Relaxed point defects in Ba2BiGa11O20 (Cm)

Each is one defect in a periodic cell, named by the atoms that it adds and removes. Nearby atoms may have rearranged, and its site needn't be the most stable one. Unless it was free, the lattice is the bulk crystal's, which may come from another functional.

O in place of one Ga atom (Ba4Bi2Ga21O41, charge +2, atomic moments summing to 0.9 μB), loosely relaxed in r2SCAN:
68
Lattice="6.2566 5.8666 4.8875 -6.2566 5.8666 -4.8875 -3.1632 0 9.733" pbc="T T T"
O -4.301 5.896 -1.662
O -1.444 5.782 -0.997
Ga -0.865 4.134 -0.516
Ga -0.78 7.403 -0.464
Ba -3.615 5.87 0.972
O -1.211 4.018 1.269
O -5.89 4.225 1.26
O -1.222 7.615 1.305
Ga -1.868 2.429 1.946
Ga -1.739 9.24 2.026
O -0.593 1.435 2.789
Ga 1.265 10.082 2.841
Ga 1.164 1.657 3.036
Ga -6.641 4.282 2.959
Bi -0.009 5.864 3.014
O -0.532 10.121 3.058
O -3.186 2.91 3.182
O -3.069 8.889 3.272
O -2.721 5.926 3.45
O -6.555 5.96 3.723
Ga 3.168 7.35 3.666
Ga 3.296 4.172 3.839
O 1.911 8.808 4.057
O 1.896 2.858 4.232
O 1.857 5.759 4.235
O -5.552 8.571 4.184
Ga -2.623 4.29 4.28
O -0.738 4.247 4.363
O -0.647 7.429 4.396
Ga -2.534 7.52 4.37
Ba -1.611 11.64 4.908
Ga 0.607 8.464 5.343
Ga 0.515 3.341 5.405
O 3.758 4.469 5.642
O 3.619 7.22 5.551
O -3.432 4.332 5.896
O 0.105 1.689 6.087
Ba -5.395 6.152 6.134
O -3.018 7.575 6.124
Ga 2.388 5.824 6.159
Ga -3.699 2.727 6.685
O 0.867 7.225 6.721
O 0.917 4.509 6.752
Ga -3.505 9.207 6.854
Bi -1.034 5.98 7.463
O -2.207 10.191 7.644
O -2.102 2.566 7.831
Ga -0.252 1.773 7.897
O 2.745 5.874 8.017
O -4.795 2.794 8.165
O -4.768 8.698 8.163
O -2.236 3.902 8.473
Ga 1.697 7.462 8.538
Ga 1.685 4.235 8.598
O -2.113 7.315 8.995
O 0.352 8.834 8.968
O 0.339 5.883 9.099
Ba -3.123 0.036 9.669
Ga -0.992 8.27 10.149
O 2.238 7.226 10.44
O 2.102 4.504 10.474
O -1.026 3.422 10.607
O -1.576 9.878 10.786
O -1.306 2.113 11.029
Ga 0.885 5.887 10.987
O -0.499 7.16 11.524
O -0.721 4.296 11.587
O 1.114 5.698 12.881

O in place of one Ga atom (Ba4Bi2Ga21O41, charge -2, atomic moments summing to 0.9 μB), loosely relaxed in r2SCAN:
68
Lattice="6.2566 5.8666 4.8875 -6.2566 5.8666 -4.8875 -3.1632 0 9.733" pbc="T T T"
O -4.478 5.885 -1.392
O -1.546 5.984 -0.922
Ga -0.91 4.323 -0.471
Ga -1.016 7.729 -0.391
O -1.73 9.754 0.214
O -2 1.548 0.43
Ba -3.613 5.88 1.083
O 1.559 1.808 1.249
O -5.94 4.179 1.193
O -5.926 7.573 1.185
O -1.286 4.17 1.339
O -1.319 7.515 1.473
Ga -1.796 2.475 1.94
Ga -1.839 9.276 1.983
Bi 0.367 5.867 2.861
Ga 1.128 1.668 3.027
Ga 1.145 10.095 3.019
O -3.231 2.913 3.137
O -0.68 10.102 3.144
O -0.692 1.657 3.159
O -3.259 8.773 3.154
O -3.095 5.852 3.625
Ga 3.304 4.294 3.655
O -6.309 5.879 3.658
Ga 3.279 7.391 3.745
O 1.898 2.965 4.175
O 2.043 5.821 4.21
Ga -2.474 7.446 4.248
O 1.897 8.786 4.166
Ga -2.516 4.255 4.272
O -0.637 4.363 4.269
O -0.599 7.359 4.286
Ba -9.312 5.877 4.695
Ba -1.646 0.017 5.06
Ga 0.548 3.434 5.39
Ga 0.567 8.331 5.393
O -3.048 4.198 6.012
O -2.973 7.571 5.994
Ba -5.404 5.981 6.209
Ga -3.525 9.161 6.741
Ga -3.535 2.599 6.783
O 3.325 5.451 6.887
O 0.572 7.346 6.929
O 0.472 4.361 6.971
O -2.186 1.627 7.536
O -2.204 10.148 7.523
Bi -1.197 5.909 7.57
Ga -0.37 1.649 7.78
O -4.949 8.562 7.761
Ga -0.389 10.11 7.789
O -4.832 3.137 7.992
O 2.665 5.736 8.009
Ga 1.527 4.116 8.565
Ga 1.526 7.62 8.551
O -2.213 4.3 9.047
O 0.297 2.744 9.145
O 0.31 5.925 9.109
O -2.303 7.575 9.099
O 0.29 8.983 9.113
Ga -1.107 3.386 10.222
Ga -1.103 8.391 10.24
O 2.12 7.285 10.348
O 2.088 4.486 10.353
Ga 0.765 5.892 10.982
O -1.527 9.998 10.993
O -0.636 4.537 11.549
O -0.582 7.265 11.586
O 1.261 5.851 12.791

O in place of one Ga atom (Ba4Bi2Ga21O41, charge -4, atomic moments summing to 0.8 μB), loosely relaxed in r2SCAN:
68
Lattice="6.2566 5.8666 4.8875 -6.2566 5.8666 -4.8875 -3.1632 0 9.733" pbc="T T T"
O -4.484 5.897 -1.374
O -1.512 6.03 -0.977
Ga -0.92 4.382 -0.455
Ga -1.07 7.816 -0.387
O -1.71 9.701 0.141
Ba -3.701 6.025 1.133
O -1.42 4.156 1.303
O -1.46 7.472 1.47
Ga -1.872 2.47 1.933
O 2.515 7.291 1.973
Ga -1.983 9.223 1.974
O -0.58 10.262 2.704
Bi 0.421 5.799 2.87
Ga 1.223 10.093 2.934
O -0.684 1.63 3.031
Ga 1.128 1.666 2.96
O -3.194 2.931 3.222
O -6.238 5.885 3.541
Ga 3.306 4.241 3.608
O -2.99 5.886 3.691
Ga 3.291 7.374 3.777
O -2.672 9.091 3.837
O 1.862 2.975 4.029
O 2.051 5.744 4.222
O 1.969 8.846 4.177
Ga -2.422 4.254 4.337
O -0.545 4.359 4.346
O -0.426 7.323 4.287
Ga -2.279 7.41 4.412
Ba -1.605 11.642 4.834
Ga 0.687 8.324 5.407
Ga 0.776 3.517 5.549
O 4.056 7.215 5.465
O 0.17 1.755 5.982
O 0.305 10.041 6.014
O -7.504 4.141 6.088
O -3.06 4.201 6.054
Ba -5.357 6.015 6.12
O -2.951 7.521 6.11
O 2.346 3.388 6.64
Ga -3.556 9.2 6.62
Ga -3.499 2.594 6.848
O 0.626 7.342 6.916
O 0.131 4.398 7.172
O -2.226 10.216 7.38
Bi -1.296 5.948 7.648
O -2.214 1.678 7.746
Ga -0.396 1.665 7.726
O -4.97 8.586 7.653
Ga -0.415 10.121 7.721
O -4.782 3.069 8.114
O 2.49 5.86 8.17
Ga 1.725 4.011 8.344
Ga 1.531 7.586 8.582
O 0.35 9.065 9.042
O 0.425 2.667 9.105
O -2.21 4.35 9.124
O -2.389 7.781 9.159
O -0.004 6.435 9.295
Ba -3.076 11.645 9.667
Ga -1 3.357 10.149
Ga -0.978 8.324 10.198
O 1.924 4.542 10.261
O 2.123 7.317 10.432
O -1.547 1.784 10.911
Ga 0.739 5.926 10.984
O -0.639 4.545 11.495
O 1.261 5.849 12.796

O in place of one Bi atom (Ba4BiGa22O41, charge +1, atomic moments summing to 1.7 μB), loosely relaxed in r2SCAN:
68
Lattice="6.2566 5.8666 4.8875 -6.2566 5.8666 -4.8875 -3.1632 0 9.733" pbc="T T T"
Ba -6.269 5.863 -4.717
Ga -4.915 7.493 -1.953
Ga -4.894 4.286 -1.942
O -4.567 5.896 -1.145
Ga -1.025 4.299 -0.557
Ga -1.016 7.549 -0.521
Ba -7.7 5.883 -0.264
O -1.42 4.197 1.213
O -1.566 7.509 1.229
Ba -3.845 5.87 1.339
Ga -1.813 2.547 1.931
Ga -1.811 9.186 1.938
O -0.474 1.583 2.686
O -0.45 10.143 2.669
Bi 0.284 5.853 2.82
O -3.035 2.921 3.301
O -6.024 5.819 3.333
O -3.009 8.851 3.338
Ga 3.237 4.312 3.742
Ga 3.254 7.446 3.74
O -3.025 5.867 3.847
O 1.916 2.948 4.094
O 1.958 8.837 4.12
O -0.576 4.333 4.199
O 1.923 5.886 4.222
O -0.561 7.401 4.176
Ga -2.396 7.471 4.447
Ga -2.412 4.261 4.459
Ga 0.593 3.399 5.319
Ga 0.6 8.328 5.301
O 3.744 4.504 5.596
O 3.743 7.233 5.597
Ba -5.114 5.869 5.894
O -0.013 9.924 5.947
O 0.093 1.768 5.96
O -7.426 7.528 6.05
O -3.06 3.99 6.114
O -7.3 4.3 6.124
O -3.053 7.702 6.1
Ga 2.394 5.875 6.189
O 1.159 4.437 6.677
O 1.17 7.316 6.676
Ga -3.52 2.384 6.814
Ga -3.587 9.264 6.811
O -2.266 1.44 7.74
Ga -0.456 1.576 7.702
Ga -0.43 10.057 7.722
O -2.287 10.031 7.91
O -4.749 2.885 8.149
O 2.627 5.866 8.136
O -4.902 8.817 8.052
Ga 1.76 4.134 8.456
O -4.523 5.918 8.497
Ga 1.757 7.598 8.468
O -1.63 5.478 8.691
O 0.36 2.826 8.852
O 0.337 8.833 8.889
O -0.376 5.629 8.967
O -2.153 4.214 9.18
O -2.415 8.147 9.249
Ga -0.705 3.276 10.286
Ga -0.895 8.517 10.254
O 1.852 4.459 10.396
O 1.904 7.218 10.377
Ga 0.748 5.883 11.123
O -0.645 7.231 11.535
O -0.655 4.546 11.577
O 1.202 5.882 12.935

O in place of one Bi atom (Ba4BiGa22O41, charge -1), loosely relaxed in r2SCAN:
68
Lattice="6.2566 5.8666 4.8875 -6.2566 5.8666 -4.8875 -3.1632 0 9.733" pbc="T T T"
Ga -4.952 4.268 -1.973
Ga -4.997 7.464 -1.958
O -4.44 5.872 -1.281
O -1.463 5.872 -1.085
Ga -0.869 4.263 -0.505
Ga -0.907 7.496 -0.474
Ba -3.754 5.837 1.196
O -1.381 4.138 1.261
O -1.505 7.553 1.275
Ga -1.821 2.493 1.955
Ga -1.829 9.223 1.961
Bi 0.269 5.865 2.836
O -0.515 10.17 2.785
O -0.559 1.552 2.859
O -3.087 2.93 3.269
O -3.054 8.857 3.326
O -6.026 5.85 3.438
Ga 3.247 4.276 3.698
O -2.978 5.879 3.725
Ga 3.266 7.445 3.698
O 1.916 2.905 4.083
O 1.948 8.828 4.082
O -0.593 4.33 4.227
O 1.911 5.863 4.227
O -0.58 7.415 4.216
Ga -2.451 4.274 4.41
Ga -2.435 7.472 4.424
Ba -1.591 11.697 4.845
Ga 0.595 3.374 5.31
Ga 0.617 8.348 5.302
O 3.748 4.499 5.57
O 3.76 7.215 5.57
O 0.16 1.729 5.979
O -3.147 4.051 6.047
Ba -5.209 5.882 6.02
O -7.557 7.512 6.028
O 0.198 9.991 5.976
O -7.438 4.24 6.051
O -3.127 7.676 6.064
Ga 2.398 5.855 6.176
O 1.16 4.411 6.67
O 1.16 7.295 6.657
Ga -3.528 2.44 6.798
Ga -3.53 9.279 6.817
O -2.215 10.319 7.519
O -2.224 1.506 7.654
Ga -0.407 1.599 7.729
Ga -0.413 10.102 7.717
O 2.64 5.868 8.113
O -4.799 8.828 8.12
O -4.739 2.897 8.154
Ga 1.702 4.158 8.485
Ga 1.712 7.579 8.469
O 0.347 2.834 8.919
O 0.323 8.848 8.894
O -2.18 4.075 9.109
O -1.491 5.793 9.059
O -0.146 5.789 9.156
O -2.317 7.887 9.151
Ba -3.133 11.682 9.734
Ga -0.914 3.287 10.224
Ga -0.965 8.433 10.205
O 1.903 4.476 10.385
O 1.934 7.231 10.373
Ga 0.678 5.862 11.036
O -0.682 4.479 11.597
O -0.653 7.252 11.586
O 1.172 5.863 12.88

O in place of one Bi atom (Ba4BiGa22O41, charge -2, atomic moments summing to 0.8 μB), loosely relaxed in r2SCAN:
68
Lattice="6.2566 5.8666 4.8875 -6.2566 5.8666 -4.8875 -3.1632 0 9.733" pbc="T T T"
Ga -4.879 4.265 -1.979
Ga -5.03 7.453 -1.966
O -4.495 5.883 -1.219
Ga -0.853 4.256 -0.486
Ga -1.042 7.531 -0.426
O -1.451 4.14 1.271
Ba -3.811 5.689 1.254
O -1.824 7.483 1.262
Ga -1.804 9.181 1.939
Ga -1.855 2.484 1.958
O -0.445 10.142 2.689
Bi 0.327 5.796 2.803
O -0.603 1.598 2.935
Ga -6.655 7.424 2.86
O -3.169 2.969 3.233
O -6.034 5.776 3.417
O -2.972 8.946 3.407
Ga 3.238 4.261 3.655
Ga 3.3 7.444 3.691
O -3.04 5.901 3.784
O 1.851 2.951 4.025
O -0.545 7.39 4.138
O 1.982 8.827 4.11
O -0.612 4.344 4.249
O 1.928 5.849 4.215
Ga -2.475 4.276 4.403
Ga -2.393 7.485 4.409
Ba -1.589 11.664 4.855
Ga 0.576 3.349 5.314
Ga 0.631 8.287 5.275
O 3.77 4.463 5.534
O 3.793 7.179 5.565
O 0.185 1.703 5.998
Ba -5.162 5.981 6.021
O -7.581 7.497 6.033
O 0.145 9.91 5.951
O -3.146 4.062 6.051
O -2.99 7.684 6.097
O -7.172 4.244 6.151
Ga 2.439 5.821 6.165
O 1.182 7.246 6.631
O 1.201 4.374 6.662
Ga -3.493 2.459 6.838
Ga -3.558 9.261 6.797
O -2.239 10.297 7.484
O -2.204 1.431 7.603
Ga -0.449 10.038 7.695
O -4.91 8.735 7.991
O 2.693 5.866 8.094
O -4.753 2.891 8.152
Ga 1.696 4.16 8.487
Ga 1.676 7.522 8.476
O -4.548 5.888 8.626
O -1.12 6.31 8.845
O 0.182 8.712 8.829
O 0.364 2.788 8.941
O -2.256 4.005 9.129
O 0.13 5.847 9.101
O -2.76 8.53 9.71
Ba -3.083 11.536 9.731
Ga -1.001 3.293 10.175
Ga -1.04 8.425 10.233
O 1.926 4.481 10.377
O 1.987 7.264 10.389
Ga 0.727 5.886 11.026
O -0.678 4.499 11.553
O -0.657 7.219 11.584
O 1.194 5.839 12.873

Ba in place of one O atom (Ba5Bi2Ga22O39, charge +2), loosely relaxed in r2SCAN:
68
Lattice="6.2566 5.8666 4.8875 -6.2566 5.8666 -4.8875 -3.1632 0 9.733" pbc="T T T"
Ba -4.661 5.577 -1.597
O -1.777 5.977 -0.908
Ga -1.048 4.309 -0.427
Ga -0.884 7.542 -0.391
O -5.978 7.502 1.133
O -5.665 4.287 1.158
O -1.684 4.123 1.29
O 1.312 9.66 1.252
O -1.108 7.972 1.412
Ba -3.606 6.134 1.674
Ga -2.011 2.419 1.987
Ga -2.067 9.536 2.089
Ga 0.843 2.701 2.542
Bi 0.385 5.305 2.586
Ga 0.362 8.64 2.603
O -0.555 1.48 2.69
Ga -6.439 4.301 2.856
O -0.649 10.201 3.043
O -3.239 8.692 3.255
O -3.148 2.874 3.395
O -5.896 5.923 3.535
Ga 3.215 7.422 3.613
Ga 3.313 4.271 3.673
O 1.824 8.767 3.861
O -2.925 5.908 4.023
O 2.001 2.733 4.102
O 1.892 5.69 4.125
O -0.476 7.705 4.18
O -0.622 4.195 4.367
Ga -2.451 4.199 4.522
Ga -2.269 7.578 4.45
Ga 0.691 3.291 5.349
Ga 0.784 8.444 5.389
O 3.688 4.58 5.537
O 3.45 7.313 5.544
Ba -4.975 6.206 5.902
Ga 2.267 5.86 6.09
O -3.063 4.176 6.248
O -2.78 7.688 6.205
O 1.035 4.446 6.706
O 0.915 7.221 6.734
Ga -3.517 2.513 6.913
Ga -3.333 9.317 6.895
O -1.992 10.321 7.588
Bi -1.315 5.835 7.717
O -2.167 1.635 7.776
Ga -0.358 1.616 7.757
O 2.798 5.827 7.981
O -4.797 2.942 8.198
O -4.606 8.89 8.199
Ga 1.672 4.282 8.559
Ga 1.673 7.426 8.566
O 0.315 2.923 8.903
O 0.346 8.848 8.944
O -2.213 7.344 9.05
O 0.357 5.857 9.076
O -2.313 4.405 9.233
Ba -3.143 11.722 9.697
Ba 4.528 5.93 9.928
Ga -0.991 3.357 10.118
Ga -0.972 8.313 10.114
O 2.201 4.465 10.417
O 2.136 7.257 10.458
O -1.297 1.709 10.989
Ga 0.869 5.854 11.012
O -0.36 4.42 11.493
O -0.537 7.186 11.486
O 1.225 5.901 12.9

Ba in place of one O atom (Ba5Bi2Ga22O39, charge +4), loosely relaxed in r2SCAN:
68
Lattice="6.2566 5.8666 4.8875 -6.2566 5.8666 -4.8875 -3.1632 0 9.733" pbc="T T T"
Ba -4.598 5.872 -1.666
O -1.815 5.868 -0.704
Ga -0.954 4.225 -0.406
Ga -0.953 7.509 -0.405
O -5.889 4.267 1.221
O -5.885 7.465 1.22
O -0.934 3.726 1.383
O -0.93 8.011 1.383
Ba -3.735 5.86 1.679
Ga -1.963 2.257 2.025
O 1.956 4.327 1.986
O 1.954 7.412 1.989
Ga -1.962 9.476 2.024
Ga 0.663 2.838 2.563
Ga 0.668 8.904 2.564
Bi 0.339 5.871 2.743
O -0.57 1.472 2.937
Ga -6.565 4.277 2.942
Ga -6.563 7.454 2.942
O -0.568 10.268 2.931
O -3.176 2.999 3.237
O -3.175 8.737 3.239
O -5.871 5.865 3.577
Ga 3.157 4.228 3.656
Ga 3.157 7.506 3.657
O -2.648 5.866 3.896
O 1.944 2.726 4.059
O -0.395 4.011 4.106
O -0.398 7.726 4.106
O 1.945 9.011 4.063
O 1.829 5.87 4.226
Ga -2.232 4.143 4.398
Ga -2.235 7.589 4.399
Ga 0.755 3.237 5.412
Ga 0.753 8.496 5.412
O 3.58 4.508 5.521
O 3.584 7.224 5.521
Ba -4.896 5.857 5.879
O -2.799 4.123 6.139
Ga 2.262 5.867 6.133
O -2.805 7.605 6.139
O 0.951 4.476 6.739
O 0.952 7.258 6.739
Ga -3.369 2.55 6.923
Ga -3.371 9.181 6.922
O -2.118 1.508 7.716
Bi -1.25 5.867 7.665
O -2.12 10.219 7.72
O 2.752 5.867 8.028
O -4.761 2.926 8.127
O -4.76 8.811 8.131
Ga 1.69 4.231 8.545
Ga 1.69 7.502 8.546
O 0.319 2.919 8.987
O -2.279 4.364 8.973
O -2.277 7.367 8.976
O 0.321 8.814 8.988
O 0.306 5.866 9.218
Ba 4.605 5.866 9.933
Ga -1.103 3.379 10.06
Ga -1.102 8.356 10.06
O 2.18 4.384 10.444
O 2.18 7.347 10.444
O -1.607 1.819 10.921
Ga 1.137 5.865 10.917
O -1.597 9.92 10.922
O 0.951 5.867 12.727
Ba 3.013 5.864 14.53

Ba in place of one O atom (Ba5Bi2Ga22O39, charge -2), loosely relaxed in r2SCAN:
68
Lattice="6.2566 5.8666 4.8875 -6.2566 5.8666 -4.8875 -3.1632 0 9.733" pbc="T T T"
Ba -4.638 5.632 -1.63
O -1.764 5.849 -1.056
Ga -0.943 4.255 -0.545
Ga -1.044 7.462 -0.398
Ba 0.011 0.089 0.03
O -1.61 3.994 1.139
O -5.931 4.231 1.205
O -1.86 7.673 1.216
O -5.501 7.261 1.3
Ba -3.598 5.654 1.779
Ga -2.051 9.373 1.941
Ga -2.064 2.394 1.995
Ga 0.727 2.855 2.536
Ga 0.436 8.486 2.543
O -0.58 1.491 2.669
O -0.548 10.178 2.694
Bi 0 5.352 2.777
Ga -6.458 7.399 2.872
Ga -6.605 4.227 2.969
O -3.265 3.107 3.244
O -3.156 8.917 3.361
Ga 3.218 4.315 3.623
O -5.874 5.794 3.553
Ga 3.303 7.459 3.596
O 1.904 2.794 4.045
O 1.901 8.852 3.952
O 1.84 5.772 4.098
O -3.013 6.015 4.156
O -0.547 7.849 4.189
Ga -2.167 4.291 4.548
Ga -2.341 7.674 4.49
Ba -1.642 0.139 4.97
O -1.174 2.868 5.246
Ga 0.655 3.076 5.439
Ga 0.746 8.474 5.376
O 3.663 4.573 5.489
O 3.524 7.261 5.511
O -7.241 4.534 5.93
Ba -5.037 6.155 5.895
Ga 2.262 5.845 6.034
O -3.141 4.345 6.222
O -2.738 7.807 6.276
O 1.061 4.413 6.641
O 0.95 7.221 6.671
Ga -3.249 2.596 6.788
Ga -3.435 9.382 6.945
O -2.014 1.591 7.718
Bi -1.359 6.065 7.793
O -2.141 10.355 7.753
O 2.793 5.945 7.945
O -4.544 2.782 8.197
O -4.737 8.819 8.153
Ga 1.686 4.357 8.529
Ga 1.675 7.508 8.546
O 0.405 2.884 8.919
O 0.1 8.613 8.857
O -2.228 4.424 9.093
O 0.393 5.826 9.066
O -2.338 7.414 9.187
Ga -0.934 3.457 10.067
O 2.267 4.559 10.411
O 2.297 7.312 10.379
Ga -1.137 8.566 10.394
O -1.447 1.899 10.951
Ga 0.948 5.929 11.004
O -0.274 4.446 11.441
O -0.211 7.367 11.465
O 1.255 5.846 12.911

Ba in place of one O atom (Ba5Bi2Ga22O39, charge +3, atomic moments summing to 0.8 μB), loosely relaxed in r2SCAN:
68
Lattice="6.2566 5.8666 4.8875 -6.2566 5.8666 -4.8875 -3.1632 0 9.733" pbc="T T T"
Ba -4.639 5.59 -1.596
O -1.802 5.971 -0.891
Ga -1.032 4.313 -0.433
Ga -0.902 7.539 -0.399
O -5.947 7.487 1.123
O -5.703 4.263 1.15
O 1.349 9.703 1.248
O -1.557 4.103 1.316
O -1.06 7.958 1.418
Ba -3.618 6.05 1.706
Ga -2.009 2.421 1.99
Ga -2.053 9.513 2.093
Ga 0.833 2.673 2.581
Bi 0.469 5.482 2.62
Ga 0.408 8.698 2.589
O -0.558 1.488 2.709
Ga -6.465 4.28 2.853
Ga -6.598 7.463 2.859
O -0.647 10.198 3.056
O -3.225 8.695 3.27
O -3.155 2.883 3.385
O -5.883 5.899 3.52
Ga 3.235 7.458 3.631
Ga 3.316 4.277 3.692
O 1.846 8.805 3.881
O -2.852 5.892 4.023
O 1.985 2.784 4.075
O -0.419 7.632 4.122
O -0.545 4.113 4.241
O 1.891 5.73 4.169
Ga -2.231 7.577 4.434
Ga -2.38 4.177 4.495
Ga 0.701 3.29 5.374
Ga 0.793 8.427 5.385
O 3.674 4.569 5.555
O 3.457 7.314 5.553
Ba -4.947 6.149 5.885
Ga 2.271 5.866 6.128
O -2.981 4.157 6.224
O -2.759 7.697 6.182
O 1.012 4.458 6.718
O 0.908 7.219 6.743
Ga -3.494 2.517 6.905
Ga -3.349 9.304 6.892
O -2.016 10.32 7.583
Bi -1.312 5.857 7.695
O -2.151 1.62 7.758
O 2.778 5.83 8.012
O -4.788 2.953 8.178
O -4.636 8.886 8.191
Ga 1.663 4.274 8.572
Ga 1.665 7.435 8.583
O 0.326 2.899 8.907
O -2.234 7.358 9.034
O 0.333 8.841 8.951
O 0.324 5.852 9.097
O -2.311 4.416 9.191
Ba -3.145 0.001 9.674
Ba 4.509 5.917 9.951
Ga -1.005 3.37 10.067
Ga -0.996 8.315 10.105
O 2.104 4.449 10.454
O 2.082 7.267 10.479
O -1.363 1.768 10.972
Ga 0.812 5.859 11.011
O -0.552 4.444 11.534
O -0.656 7.174 11.52
O 1.179 5.896 12.885

Ba in place of one Bi atom (Ba5BiGa22O40, charge -1), loosely relaxed in r2SCAN:
68
Lattice="6.2566 5.8666 4.8875 -6.2566 5.8666 -4.8875 -3.1632 0 9.733" pbc="T T T"
O -4.405 5.866 -1.493
O -1.579 5.867 -0.939
Ga -0.904 4.241 -0.399
Ga -0.905 7.493 -0.399
Ba -3.684 5.866 1.067
O -5.911 4.193 1.184
O -5.911 7.54 1.184
O -1.406 4.097 1.366
O -1.408 7.636 1.366
Ga -1.895 2.43 2.007
Ga -1.896 9.303 2.006
Ga 1.181 1.631 2.873
Ga -6.559 4.249 2.916
Ga -6.559 7.483 2.917
Ga 1.182 10.101 2.874
O -0.626 1.602 3.014
Bi 0.061 5.867 3.015
O -0.626 10.131 3.012
O -3.211 2.895 3.257
O -3.21 8.841 3.259
Ga 3.246 4.288 3.633
O -6.049 5.866 3.624
O -2.77 5.867 3.568
Ga 3.247 7.445 3.633
O 1.896 2.914 4.036
O 1.897 8.818 4.036
O 1.878 5.867 4.212
Ga -2.577 4.222 4.345
Ga -2.577 7.512 4.345
O -0.682 4.322 4.461
O -0.683 7.411 4.462
Ga 0.656 3.319 5.348
Ga 0.656 8.414 5.348
O 3.745 4.492 5.527
O 3.746 7.24 5.528
O -3.171 4.194 6.066
Ga 2.439 5.866 6.136
O -3.174 7.54 6.066
Ba -5.476 5.866 6.233
O 1.108 4.482 6.667
O 1.109 7.251 6.667
Ga -3.479 2.539 6.864
Ga -3.481 9.194 6.864
Ba -1.302 5.868 7.25
O -2.116 1.559 7.583
O -2.116 10.173 7.581
O 2.858 5.867 8.01
O -4.767 2.935 8.163
O -4.767 8.799 8.164
Ga 1.653 4.347 8.571
Ga 1.654 7.386 8.571
O 0.32 2.94 8.932
O 0.318 8.791 8.929
O -2.284 4.173 9.067
O 0.441 5.867 9.1
O -2.284 7.561 9.069
Ba 4.611 5.866 9.909
Ga -1.031 3.417 10.143
Ga -1.031 8.316 10.143
O 2.154 4.462 10.454
O 2.155 7.271 10.454
O -1.442 1.754 10.853
O -1.44 9.979 10.854
Ga 0.802 5.867 10.975
O -0.551 4.48 11.537
O -0.549 7.254 11.538
O 1.182 5.866 12.868
Ba 3.135 5.865 14.489

Ga in place of one O atom (Ba4Bi2Ga23O39, charge +1), loosely relaxed in r2SCAN:
68
Lattice="6.2566 5.8666 4.8875 -6.2566 5.8666 -4.8875 -3.1632 0 9.733" pbc="T T T"
Ga -4.856 7.175 -1.968
Ga -4.936 4.565 -1.921
O -1.662 5.893 -0.929
Ga -0.924 7.518 -0.464
Ga -0.934 4.281 -0.448
Ga -3.749 3.351 1.074
O -0.535 3.763 1.289
Ba -3.802 6.499 1.261
O -1.32 7.716 1.308
Ga -1.529 2.393 2.079
Ga -1.797 9.328 2.082
Bi 0.403 5.743 2.662
Ga -6.596 4.292 2.8
O -0.435 1.194 2.85
O -3.226 8.781 3.219
O -0.488 9.856 3.297
O -2.862 2.684 3.441
O -6.101 5.953 3.423
Ga 3.278 7.462 3.589
Ga 3.26 4.282 3.708
O -3.195 5.787 3.71
O 1.883 8.835 4.015
O 1.962 2.776 4.092
O -0.577 4.281 4.066
O 1.952 5.818 4.196
Ga -2.432 4.252 4.336
O -0.78 7.163 4.306
Ga -2.613 7.4 4.361
Ga 0.183 8.571 4.876
Ba -1.732 0.096 4.991
Ga 0.599 3.448 5.229
O 3.767 7.379 5.544
O 3.767 4.551 5.635
Ba -5.286 5.78 5.921
O 0.259 10.092 5.935
O 0.072 1.876 6
O -7.511 7.544 6.006
O -2.926 4.188 6.11
Ga 2.394 5.964 6.111
O -3.159 7.578 6.102
O 1.286 7.653 6.495
O 0.957 4.617 6.611
Ga -3.508 2.577 6.812
Ga -3.527 9.254 6.79
O -2.163 10.195 7.547
O -2.27 1.617 7.726
Bi -1.378 5.892 7.658
Ga -0.458 1.732 7.766
O 2.721 5.879 7.992
O -4.818 3.028 8.085
O -4.735 8.881 8.173
Ga 1.606 4.31 8.482
Ga 1.676 7.492 8.514
O 0.197 3.036 8.905
O 0.33 8.91 8.916
O -2.225 4.399 8.967
O 0.292 5.989 9.002
O -2.231 7.45 9.05
Ba -3.115 0.011 9.621
Ga -1.022 8.408 10.147
Ga -1.16 3.383 10.203
O 1.996 4.497 10.389
O 2.033 7.316 10.427
O -1.476 10.023 10.903
Ga 0.747 5.898 10.957
O -0.629 7.247 11.515
O -0.735 4.547 11.576
O 1.165 5.875 12.833

Ga in place of one O atom (Ba4Bi2Ga23O39, charge +3), loosely relaxed in r2SCAN:
68
Lattice="6.2566 5.8666 4.8875 -6.2566 5.8666 -4.8875 -3.1632 0 9.733" pbc="T T T"
Ga -4.997 4.309 -1.997
Ga -4.898 6.799 -1.825
O -1.693 5.743 -0.884
Ga -0.872 4.16 -0.445
Ga -0.991 7.399 -0.438
O -5.961 4.183 1.173
O -5.9 7.474 1.207
O 1.456 1.882 1.325
Ba -3.739 5.774 1.344
O -1.36 7.644 1.345
O -0.995 3.754 1.381
O 2.059 4.364 1.99
Ga -1.886 9.292 2.017
Ga -1.946 2.199 2.056
Ga 0.495 3.26 2.548
O -0.563 10.312 2.748
Bi 0.364 6.287 2.755
Ga -6.54 7.39 2.934
O -0.485 1.619 3.061
O -3.131 2.926 3.266
O -3.127 8.858 3.359
O -5.955 5.78 3.578
Ga 3.213 4.194 3.678
O -2.823 5.841 3.745
Ga 3.266 7.423 3.692
O 1.831 2.685 3.985
O -0.396 4.181 4.092
O 1.979 8.903 4.077
O 1.871 5.961 4.235
O -0.575 7.595 4.253
Ga -2.28 4.21 4.35
Ga -2.44 7.495 4.428
Ba -1.648 11.643 5.01
Ga 0.696 3.256 5.411
Ga 0.684 8.418 5.358
O 3.48 4.351 5.566
O 3.736 7.111 5.552
Ba -5.119 5.651 5.999
O -2.789 4.081 6.112
Ga 2.295 5.822 6.153
O -3.006 7.522 6.169
O 1.03 7.243 6.708
O 0.911 4.471 6.754
Ga -3.342 2.477 6.866
Ga -3.49 9.163 6.878
O -2.099 1.451 7.692
Bi -1.304 5.87 7.718
O -2.165 10.101 7.697
Ga -0.345 10.064 7.795
O 2.764 5.867 8.037
O -4.681 2.829 8.15
O -4.804 8.737 8.157
Ga 1.691 7.454 8.546
Ga 1.667 4.248 8.586
O 0.289 8.726 8.928
O 0.36 2.811 9.021
O -2.192 4.277 9.007
O 0.297 5.791 9.158
O -2.282 7.322 9.152
Ba -3.152 11.642 9.659
Ga -0.986 3.355 10.124
Ga -1.045 8.331 10.157
O 2.118 7.289 10.449
O 2.006 4.42 10.502
O -1.294 9.99 10.891
Ga 0.884 5.935 10.992
O -0.687 7.194 11.585
O 1.085 5.749 12.838
